Relaxed point defects in Mn2N (Pbcn)

Each is one defect in a periodic cell, named by the atoms that it adds and removes. Nearby atoms may have rearranged, and its site needn't be the most stable one. Unless it was free, the lattice is the bulk crystal's, which may come from another functional.

One N vacancy (Mn64N31, net moment 0.2 μB), relaxed in r2SCAN:
95
Lattice="-9.2814 5.7556 0.014 -18.5628 0 0 18.5628 -17.2425 9.9266" pbc="T T T"
Mn -17.429 0.685 0.433
Mn -12.76 0.671 0.444
Mn -8.132 0.679 0.426
Mn -3.48 0.69 0.428
Mn -17.405 3.543 0.446
Mn -22.031 3.566 0.441
Mn -12.757 3.563 0.439
Mn -8.112 3.557 0.44
N -16.258 -0.737 1.248
N -6.97 -0.746 1.248
N -11.599 -0.773 1.266
N -2.334 -0.746 1.25
N -13.909 2.127 1.264
N -9.268 2.13 1.262
N -4.621 2.135 1.26
Mn -15.104 -2.109 2.045
Mn -5.829 -2.12 2.042
Mn -1.176 -2.11 2.043
Mn -19.684 0.809 2.016
Mn -5.784 0.762 2.043
Mn -10.421 -2.11 2.072
Mn -15.07 0.764 2.055
Mn -10.416 0.762 2.057
Mn -12.744 -3.628 2.923
Mn -8.142 -3.62 2.916
Mn -3.459 -3.628 2.924
Mn 1.181 -3.627 2.925
Mn -12.781 -0.756 2.944
Mn -8.137 -0.767 2.924
Mn -17.434 -0.738 2.915
Mn -3.499 -0.749 2.923
N -11.585 -4.991 3.703
N -6.972 -4.982 3.701
N -2.309 -5.001 3.711
N 2.327 -5.007 3.706
N -18.574 -2.119 3.716
N -13.944 -2.122 3.721
N -9.291 -2.129 3.726
N -4.649 -2.118 3.717
Mn -10.435 -6.423 4.533
Mn -5.805 -6.421 4.527
Mn -1.154 -6.425 4.54
Mn 3.485 -6.431 4.535
Mn -15.089 -3.557 4.545
Mn -10.444 -3.558 4.55
Mn -1.164 -3.551 4.544
Mn -5.808 -3.545 4.541
Mn -8.117 -7.938 5.393
Mn -3.477 -7.932 5.396
Mn 1.174 -7.94 5.396
Mn 5.807 -7.935 5.391
Mn -12.763 -5.053 5.397
Mn -8.132 -5.054 5.399
Mn -3.487 -5.058 5.401
Mn 1.155 -5.055 5.396
N -4.627 -9.364 6.22
N 0.008 -9.362 6.225
N 4.648 -9.364 6.216
N 9.295 -9.365 6.224
N -11.611 -6.481 6.225
N -6.977 -6.484 6.219
N -2.331 -6.487 6.227
N 2.308 -6.486 6.225
Mn -5.779 -10.734 7.007
Mn -1.14 -10.736 7.016
Mn 3.497 -10.738 7.006
Mn 8.139 -10.728 7.011
Mn -10.463 -7.856 7.013
Mn -5.821 -7.854 7.016
Mn -1.178 -7.857 7.016
Mn 3.462 -7.856 7.015
Mn -3.497 -12.255 7.888
Mn 1.138 -12.262 7.883
Mn 5.779 -12.255 7.887
Mn 10.427 -12.257 7.889
Mn -8.114 -9.388 7.916
Mn -3.458 -9.383 7.899
Mn 1.18 -9.376 7.897
Mn 5.813 -9.378 7.893
N -4.65 -13.628 8.676
N -0.004 -13.641 8.717
N 4.629 -13.628 8.68
N 9.271 -13.618 8.681
N -2.303 -10.752 8.694
N 6.977 -10.751 8.683
N -6.943 -10.748 8.682
N 2.331 -10.749 8.683
Mn 3.471 -15.052 9.505
Mn 12.756 -15.057 9.501
Mn -1.172 -15.05 9.489
Mn 8.115 -15.049 9.502
Mn -5.787 -12.172 9.506
Mn -1.153 -12.195 9.525
Mn 3.483 -12.181 9.505
Mn 8.14 -12.156 9.513
